Relaxed crystal structures

Mg6GaGe2 (Immm), relaxed in r2SCAN+rVV10:
{"group": "Immm", "cell": {"a": 4.471, "b": 6.414, "c": 13.602}, "sites": [["Mg", "4g", 0, 0.253, 0], ["Mg", "8l", 0, 0.2515, 0.3341], ["Ga", "2b", 0, 0.5, 0.5], ["Ge", "4j", 0.5, 0, 0.3327]]}

CoAl6Ge2 (P-62m), relaxed in r2SCAN+rVV10:
{"group": "P-62m", "cell": {"a": 6.603, "c": 3.73}, "sites": [["Co", "1a", 0, 0, 0], ["Al", "3f", 0.3673, 0, 0], ["Al", "3g", 0.7604, 0, 0.5], ["Ge", "2d", "1/3", "2/3", 0.5]]}

CoAl6Ge2 (P-62m), relaxed in OFR2:
{"group": "P-62m", "cell": {"a": 6.609, "c": 3.728}, "sites": [["Co", "1a", 0, 0, 0], ["Al", "3f", 0.3669, 0, 0], ["Al", "3g", 0.7602, 0, 0.5], ["Ge", "2d", "1/3", "2/3", 0.5]]}

Na6GaGe2 (R-3m), relaxed in r2SCAN+rVV10:
{"group": "R-3m", "cell": {"a": 5.233, "c": 28.288}, "sites": [["Na", "6c", 0, 0, 0.1901], ["Na", "6c", 0, 0, 0.2985], ["Na", "6c", 0, 0, 0.4228], ["Ga", "3a", 0, 0, 0], ["Ge", "6c", 0, 0, 0.0849]]}

BaAg6Ge2 (P4/mmm), relaxed in r2SCAN+rVV10:
{"group": "P4/mmm", "cell": {"a": 4.573, "c": 8.686}, "sites": [["Ba", "1a", 0, 0, 0], ["Ag", "1b", 0, 0, 0.5], ["Ag", "1d", 0.5, 0.5, 0.5], ["Ag", "4i", 0, 0.5, 0.3069], ["Ge", "2h", 0.5, 0.5, 0.1478]]}

CaAg6Ge2 (P4/mmm), relaxed in r2SCAN+rVV10:
{"group": "P4/mmm", "cell": {"a": 4.269, "c": 9.25}, "sites": [["Ca", "1a", 0, 0, 0], ["Ag", "1b", 0, 0, 0.5], ["Ag", "1d", 0.5, 0.5, 0.5], ["Ag", "4i", 0, 0.5, 0.2926], ["Ge", "2h", 0.5, 0.5, 0.1295]]}

Mg6GaGe2 (P-62m), relaxed in r2SCAN+rVV10:
{"group": "P-62m", "cell": {"a": 7.173, "c": 3.999}, "sites": [["Ga", "1a", 0, 0, 0], ["Mg", "3f", 0.4018, 0, 0], ["Mg", "3g", 0.7413, 0, 0.5], ["Ge", "2d", "1/3", "2/3", 0.5]]}

CaAg6Ge2 (P-3m1), relaxed in r2SCAN+rVV10:
{"group": "P-3m1", "cell": {"a": 4.544, "c": 9.464}, "sites": [["Ca", "1a", 0, 0, 0], ["Ge", "2d", "1/3", "2/3", 0.1895], ["Ag", "2d", "1/3", "2/3", 0.7757], ["Ag", "2c", 0, 0, 0.3474], ["Ag", "2d", "1/3", "2/3", 0.4689]]}

Na6GaGe2 (C2/m), relaxed in r2SCAN+rVV10:
{"group": "C2/m", "cell": {"a": 28.34, "b": 3.614, "c": 9.883, "beta": 105.69}, "sites": [["Ga", "4i", 0.0465, 0, 0.0255], ["Ge", "4i", 0.1015, 0, 0.2777], ["Ge", "4i", 0.0879, 0, 0.8284], ["Na", "4i", 0.0595, 0, 0.5286], ["Na", "4i", 0.5057, 0, 0.2266], ["Na", "4i", 0.6364, 0, 0.0723], ["Na", "4i", 0.656, 0, 0.5086], ["Na", "4i", 0.218, 0, 0.3192], ["Na", "4i", 0.1967, 0, 0.8581]]}
